Relaxed structures from a DFT study of O on N's site in Si3N4 (P63/m)

They can include metastable forms and reference structures, such as a clean host or a free molecule. Learned potentials proposed many of the starting structures, and made any amorphous part.

A periodic cell (N95OSi72, charge -1), relaxed in HSE06:
168
Lattice="0 -13.173 0 11.4082 -6.5865 0 -3.8027 6.5865 11.6245" pbc="T T T"
N 8.612 -15.348 0.719
Si 5.385 -14.679 0.73
Si 10.011 -14.315 0.723
N 5.198 -12.956 0.742
N 1.392 -11.155 0.737
N 8.962 -11.215 0.733
Si 7.377 -10.509 0.731
Si -0.202 -10.44 0.713
N 4.813 -8.752 0.723
N 7.573 -8.795 0.738
N 0.004 -8.732 0.738
Si 9.176 -8.16 0.746
Si 1.598 -8.086 0.725
Si 6.221 -7.73 0.719
N 9.169 -6.454 0.714
N 1.426 -6.365 0.72
N 5.165 -4.622 0.729
Si 3.588 -3.904 0.725
N 1.009 -2.181 0.726
N 3.795 -2.19 0.731
Si 2.408 -1.148 0.72
Si 9.026 -5.459 2.088
N 7.62 -4.414 2.13
N 10.395 -17.554 2.162
Si 7.818 -15.868 2.169
N 6.23 -15.149 2.178
N 2.384 -13.371 2.177
N 9.982 -13.377 2.183
Si 5.176 -12.015 2.197
Si 9.807 -11.651 2.183
Si 2.209 -11.642 2.178
N 3.802 -10.97 2.195
N 6.58 -11.002 2.192
Si 4.013 -9.255 2.179
N 10.01 -8.648 2.199
N 2.432 -8.543 2.18
N 6.193 -6.794 2.179
Si 1.384 -5.433 2.177
Si 6.023 -5.069 2.171
N 0 -4.407 2.18
N 2.781 -4.406 2.18
Si 0.206 -2.692 2.179
N 8.621 -15.358 3.626
Si 5.396 -14.693 3.633
Si 10.021 -14.331 3.63
N 5.209 -12.967 3.65
N 1.376 -11.196 3.635
N 8.971 -11.211 3.64
Si -0.215 -10.497 3.619
Si 7.39 -10.498 3.643
N -0.001 -8.778 3.635
N 4.82 -8.762 3.636
N 7.603 -8.782 3.641
Si 1.591 -8.107 3.633
Si 9.199 -8.109 3.626
Si 6.225 -7.743 3.632
N 1.412 -6.382 3.631
N 9.034 -6.38 3.599
N 5.182 -4.614 3.625
Si 3.594 -3.909 3.628
N 1.017 -2.178 3.629
N 3.801 -2.193 3.63
Si 2.418 -1.152 3.627
Si 5.187 -12.026 5.118
Si 2.211 -11.652 5.086
N 3.804 -10.982 5.101
N 6.584 -10.995 5.097
Si 4.015 -9.267 5.09
N 2.429 -8.558 5.085
N -1.416 -6.795 5.086
N 6.191 -6.795 5.085
Si 1.379 -5.432 5.082
Si 8.991 -5.437 5.053
Si -1.597 -5.068 5.088
Si 6.013 -5.069 5.079
N -0.003 -4.393 5.083
N 2.783 -4.412 5.08
N 7.606 -4.396 5.07
Si 0.208 -2.675 5.083
Si 7.814 -2.68 5.081
N -1.376 -1.97 5.085
N 6.23 -1.972 5.083
N 2.389 -0.205 5.083
N -1.016 2.176 5.077
N 8.622 -15.354 6.536
N 1.38 -11.199 6.541
N 8.978 -11.199 6.539
Si -0.21 -10.498 6.53
N -0.002 -8.78 6.536
N 4.818 -8.77 6.544
N 7.604 -8.778 6.537
Si 1.593 -8.11 6.54
Si 9.195 -8.103 6.533
Si -1.386 -7.741 6.541
Si 6.219 -7.744 6.541
N 1.406 -6.383 6.534
N 9.017 -6.378 6.52
N 5.171 -4.623 6.528
Si 3.59 -3.911 6.533
N 1.019 -2.175 6.535
N 3.8 -2.195 6.528
Si 5.398 -1.523 6.542
Si 2.423 -1.155 6.536
N 5.231 -12.968 6.572
Si 7.389 -10.496 6.553
N 3.817 -11.001 8.039
N 6.591 -10.966 8.011
Si 4.016 -9.282 8.002
N 2.427 -8.564 7.994
N -1.418 -6.786 7.992
N 6.178 -6.79 7.988
Si 1.373 -5.428 7.985
Si -1.595 -5.056 7.994
Si 6.005 -5.064 7.986
N -0.001 -4.383 7.981
N 2.779 -4.416 7.982
N 7.605 -4.407 7.984
Si 0.21 -2.667 7.991
Si 7.812 -2.693 7.987
N 6.207 -2.061 7.97
N -1.371 -1.955 7.987
N 2.39 -0.207 7.989
Si -2.418 1.154 7.977
Si 2.22 1.519 7.995
N -1.021 2.181 7.98
Si 5.223 -12.046 8.083
N -0.008 -8.777 9.435
N 7.609 -8.732 9.433
Si 1.582 -8.093 9.442
Si -1.395 -7.735 9.449
Si 6.208 -7.728 9.448
N 1.396 -6.37 9.436
N -2.411 -4.569 9.435
N 5.16 -4.629 9.437
Si 3.575 -3.922 9.443
N 1.01 -2.165 9.447
N 3.771 -2.209 9.431
Si 5.373 -1.574 9.423
Si -2.205 -1.498 9.441
Si 2.418 -1.143 9.449
N -2.377 0.222 9.438
N 1.362 1.964 9.436
Si -0.215 2.681 9.436
N -2.794 4.405 9.441
Si 7.403 -10.44 9.459
N 4.81 -8.761 9.452
N 5.366 0.132 9.457
Si 6.527 -12.704 10.897
N 6.594 -10.889 10.898
O 3.626 -10.838 10.896
Si 3.99 -9.248 10.898
N 2.421 -8.493 10.898
N -1.355 -6.786 10.897
N 6.179 -6.777 10.897
Si 1.357 -5.432 10.902
Si -1.619 -5.067 10.898
Si 6.006 -5.047 10.897
N -0.015 -4.385 10.899
N 2.77 -4.421 10.899
N 7.606 -4.39 10.895
Si 0.202 -2.673 10.897
Si 7.792 -2.662 10.896
N 6.139 -2.131 10.897
N -1.375 -1.952 10.895
N 2.396 -0.18 10.896
Si -2.42 1.169 10.891
Si 2.2 1.54 10.895
N -1.018 2.188 10.893

A periodic cell (N95OSi72, charge -2, net moment 1 μB), relaxed in HSE06:
168
Lattice="0 -13.173 0 11.4082 -6.5865 0 -3.8027 6.5865 11.6245" pbc="T T T"
N 8.621 -15.353 0.723
Si 5.394 -14.697 0.722
Si 10.024 -14.33 0.734
N 5.214 -12.97 0.73
N 1.372 -11.209 0.728
N 8.975 -11.205 0.735
Si -0.212 -10.497 0.731
Si 7.392 -10.496 0.732
N -0.002 -8.781 0.73
N 4.82 -8.769 0.733
N 7.604 -8.78 0.719
Si 1.593 -8.113 0.742
Si 9.2 -8.107 0.713
Si 6.219 -7.742 0.725
N 9.014 -6.382 0.673
N 5.173 -4.614 0.714
Si 3.586 -3.912 0.713
N 1.021 -2.18 0.721
N 3.802 -2.196 0.728
Si 2.421 -1.156 0.719
N 1.414 -6.387 0.773
Si 8.98 -5.429 2.118
N 7.597 -4.389 2.147
N 10.39 -17.592 2.178
Si 7.816 -15.851 2.177
N 6.234 -15.138 2.176
N 2.396 -13.38 2.173
N 9.988 -13.386 2.188
Si 5.186 -12.016 2.183
Si 2.203 -11.653 2.186
Si 9.815 -11.658 2.189
N 3.8 -10.982 2.186
N 6.585 -10.996 2.182
Si 4.009 -9.262 2.19
N 2.421 -8.568 2.197
N 10.035 -8.571 2.157
N 6.175 -6.79 2.17
Si 1.383 -5.44 2.214
Si 6.007 -5.066 2.168
N 0.001 -4.4 2.185
N 2.781 -4.408 2.176
Si 0.213 -2.683 2.177
N 8.934 -6.421 3.497
N 8.625 -15.374 3.631
Si 5.407 -14.687 3.635
N 5.248 -12.955 3.642
N 1.376 -11.211 3.645
N 8.98 -11.195 3.63
Si 7.399 -10.489 3.637
N -0.013 -8.803 3.63
N 4.823 -8.757 3.632
N 7.597 -8.784 3.606
Si 9.194 -8.125 3.625
Si 6.229 -7.738 3.629
N 5.166 -4.614 3.617
Si 3.587 -3.899 3.625
N 1.035 -2.192 3.621
N 3.816 -2.188 3.617
Si 2.425 -1.164 3.624
Si 10.024 -14.335 3.653
Si -0.234 -10.522 3.678
Si 1.582 -8.127 3.664
N 1.41 -6.392 3.656
Si 8.886 -5.551 4.991
N -1.081 2.039 5.048
Si 5.235 -11.989 5.094
Si 2.253 -11.665 5.08
N 3.833 -10.972 5.087
N 6.614 -10.938 5.107
Si 4.021 -9.244 5.097
N 2.439 -8.561 5.098
N -1.452 -6.789 5.083
N 6.181 -6.781 5.077
Si 1.384 -5.428 5.105
Si -1.597 -5.069 5.094
Si 5.979 -5.066 5.081
N -0.003 -4.392 5.076
N 2.785 -4.394 5.075
N 7.572 -4.417 5.068
Si 0.194 -2.666 5.085
Si 7.829 -2.699 5.094
N 6.235 -1.985 5.079
N -1.364 -1.933 5.059
N 2.422 -0.222 5.072
N 8.607 -15.356 6.535
N 5.257 -12.96 6.529
N 1.414 -11.283 6.535
N 8.992 -11.179 6.54
Si 7.474 -10.341 6.537
N 4.853 -8.751 6.54
N 0.002 -8.739 6.54
N 7.717 -8.63 6.536
Si 1.521 -8.132 6.543
Si -1.332 -7.793 6.538
Si 6.277 -7.732 6.539
N 1.473 -6.355 6.548
N 5.153 -4.617 6.539
Si 3.573 -3.897 6.54
N 1.059 -2.248 6.539
N 3.813 -2.185 6.537
Si 5.408 -1.518 6.533
Si 2.411 -1.164 6.536
Si -1.938 -1.02 6.537
O -0.494 -0.007 6.537
Si -0.286 1.615 6.536
Si 5.236 -11.988 7.963
N 3.833 -10.971 7.979
N 6.615 -10.937 7.966
Si 4.021 -9.243 7.983
N 2.439 -8.559 7.99
N -1.452 -6.788 7.994
N 6.182 -6.781 8.001
Si 1.383 -5.428 7.99
Si -1.598 -5.069 7.986
Si 5.979 -5.067 7.996
N -0.003 -4.392 8.01
N 2.785 -4.395 8.006
N 7.572 -4.417 8.007
Si 0.194 -2.667 7.993
Si 7.829 -2.699 7.976
N 6.235 -1.986 7.985
N -1.364 -1.933 8.015
N 2.421 -0.222 8
Si 2.253 1.508 7.99
N -1.081 2.04 8.023
Si -2.522 1.036 8.083
Si 7.4 -10.487 9.44
N 4.823 -8.754 9.447
Si 1.581 -8.126 9.424
Si -1.384 -7.748 9.423
Si 6.23 -7.737 9.45
N 1.408 -6.39 9.446
Si 5.407 -1.514 9.429
Si 2.423 -1.164 9.447
N 5.249 0.219 9.41
N 1.376 1.964 9.424
Si -0.235 2.651 9.392
N -2.782 4.386 9.439
N -0.012 -8.803 9.451
N 7.598 -8.783 9.465
N -2.428 -4.609 9.451
N 5.165 -4.615 9.46
Si 3.586 -3.901 9.454
N 1.034 -2.195 9.457
N 3.815 -2.188 9.457
Si -2.213 -1.539 9.45
N -2.472 0.165 9.576
Si 5.19 -12.011 10.862
N 3.8 -10.979 10.876
N 6.588 -10.991 10.894
Si 4.01 -9.259 10.889
N 2.422 -8.561 10.894
N -1.417 -6.799 10.89
N 6.177 -6.791 10.909
Si 1.379 -5.441 10.895
Si -1.595 -5.072 10.895
Si 6.008 -5.068 10.907
N 0 -4.402 10.908
N 2.779 -4.411 10.905
N 7.598 -4.39 10.925
Si 0.21 -2.684 10.902
Si 7.818 -2.679 10.892
N -1.374 -1.988 10.918
N 6.236 -1.968 10.885
N 2.39 -0.205 10.896
Si 2.203 1.522 10.882
N -1.02 2.168 10.892
Si -2.428 1.154 10.956

A periodic cell (N95OSi72, charge -3), relaxed in HSE06:
168
Lattice="0 -13.173 0 11.4082 -6.5865 0 -3.8027 6.5865 11.6245" pbc="T T T"
Si 7.603 -10.489 0.596
N 7.589 -8.687 0.624
N 8.626 -15.357 0.735
Si 5.386 -14.677 0.718
Si 10.035 -14.306 0.741
N 5.162 -12.969 0.689
N 1.346 -11.226 0.735
Si -0.223 -10.488 0.721
N 0.007 -8.788 0.717
N 4.792 -8.726 0.717
Si 1.583 -8.088 0.729
Si 9.185 -8.057 0.742
Si 6.212 -7.725 0.703
N 1.38 -6.363 0.741
N 8.994 -6.324 0.721
N 5.17 -4.607 0.72
Si 3.574 -3.917 0.723
N 1.036 -2.178 0.726
N 3.803 -2.201 0.727
Si 2.422 -1.159 0.732
O 8.78 -10.336 1.85
Si 9.83 -11.68 2.026
N 6.577 -11.023 2.046
Si 5.199 -11.994 2.133
N 10.388 -17.572 2.188
Si 7.82 -15.831 2.188
N 6.235 -15.121 2.172
N 10.061 -13.461 2.234
N 2.398 -13.384 2.185
Si 2.211 -11.66 2.178
N 3.788 -10.972 2.167
Si 4.02 -9.257 2.169
N 2.427 -8.552 2.179
N 10.156 -8.314 2.186
N 6.187 -6.785 2.174
Si 1.356 -5.403 2.198
Si 8.977 -5.405 2.182
Si 6.009 -5.067 2.176
N 2.8 -4.421 2.184
N 7.592 -4.372 2.186
Si 0.219 -2.639 2.194
N 0.026 -4.338 2.259
Si 7.622 -10.542 3.372
Si 5.403 -14.668 3.625
N 5.207 -12.954 3.6
N 1.381 -11.23 3.64
Si -0.197 -10.516 3.644
N 4.831 -8.752 3.619
N 7.664 -8.774 3.604
Si 1.601 -8.108 3.637
Si 9.23 -8.055 3.619
Si 6.27 -7.77 3.615
N 1.427 -6.384 3.641
N 8.989 -6.337 3.647
N 5.184 -4.614 3.633
Si 3.6 -3.91 3.631
N 3.819 -2.193 3.631
Si 2.437 -1.155 3.642
N 8.628 -15.364 3.658
Si 10.053 -14.358 3.672
N 9.005 -11.492 3.729
N 0.03 -8.819 3.675
N 1.049 -2.175 3.658
Si 5.256 -11.979 5.037
N 6.638 -10.97 4.986
Si 2.242 -11.659 5.085
N 3.826 -10.977 5.074
Si 4.039 -9.264 5.073
N 2.445 -8.563 5.089
N 6.212 -6.806 5.072
Si 1.391 -5.435 5.091
Si 8.975 -5.42 5.102
Si -1.567 -5.156 5.124
Si 6.014 -5.082 5.087
N 0.013 -4.407 5.137
N 2.795 -4.41 5.081
N 7.598 -4.385 5.102
Si 0.218 -2.693 5.09
Si 7.814 -2.673 5.103
N 6.238 -1.951 5.083
N -1.35 -1.945 5.081
N 2.411 -0.208 5.094
N -1.012 2.163 5.1
N -1.31 -6.869 5.154
N 5.231 -12.949 6.507
N 1.387 -11.22 6.534
Si 7.409 -10.519 6.454
N 4.828 -8.761 6.534
N 7.622 -8.795 6.519
Si 1.606 -8.115 6.542
Si 9.201 -8.11 6.53
Si 6.245 -7.752 6.532
N 1.428 -6.392 6.542
N 9.008 -6.382 6.546
N 5.182 -4.631 6.528
Si 3.605 -3.917 6.54
N 1.02 -2.175 6.546
N 3.813 -2.193 6.528
Si 5.399 -1.501 6.535
Si 2.427 -1.161 6.543
N 8.629 -15.365 6.562
N 8.991 -11.238 6.56
Si -0.199 -10.525 6.552
N 0.026 -8.819 6.588
Si -1.356 -7.785 6.585
N 6.589 -10.986 7.949
Si 5.194 -12.011 7.965
N 3.802 -10.979 7.98
Si 4.02 -9.264 7.987
N 2.434 -8.561 7.997
N -1.401 -6.808 8.018
N 6.212 -6.808 7.977
Si 1.389 -5.424 7.989
Si -1.596 -5.08 8.007
Si 5.991 -5.081 8.026
N -0.006 -4.394 8.008
N 2.773 -4.396 7.968
N 7.593 -4.393 7.99
Si 0.206 -2.675 7.997
Si 7.803 -2.685 8.011
N -1.378 -1.96 7.995
N 6.233 -1.948 7.993
N 2.392 -0.206 7.99
Si -2.447 1.152 8.004
Si 2.214 1.516 7.993
N -1.022 2.153 7.996
Si 7.381 -10.485 9.415
N 4.82 -8.773 9.436
N 7.598 -8.776 9.432
Si 1.583 -8.104 9.444
N 1.384 -6.387 9.43
N 5.152 -4.667 9.423
N -2.453 -4.631 9.447
N 0.996 -2.153 9.441
N 3.799 -2.192 9.412
Si -2.226 -1.506 9.45
Si 2.421 -1.161 9.445
N 5.202 0.221 9.429
N 1.364 1.985 9.434
N -0.009 -8.792 9.462
Si -1.392 -7.752 9.467
Si 6.211 -7.721 9.455
Si 3.611 -3.939 9.454
Si 5.381 -1.516 9.454
N -2.428 0.217 9.461
Si -0.234 2.665 9.456
N -2.791 4.404 9.457
N 2.657 -4.325 10.827
Si 5.17 -11.998 10.884
N 3.787 -10.96 10.883
N 6.576 -10.982 10.88
Si 4.016 -9.246 10.9
N 2.426 -8.547 10.894
N -1.422 -6.794 10.906
N 6.144 -6.815 10.901
Si 1.355 -5.399 10.873
Si -1.623 -5.071 10.904
N -0.053 -4.385 10.898
N 7.517 -4.359 10.926
Si 0.204 -2.675 10.896
Si 7.787 -2.682 10.916
N -1.385 -1.955 10.898
N 6.24 -1.9 10.911
N 2.35 -0.178 10.874
Si -2.527 1.189 10.918
Si 2.199 1.535 10.888
N -1.055 2.168 10.901
Si 5.804 -5.052 11.229
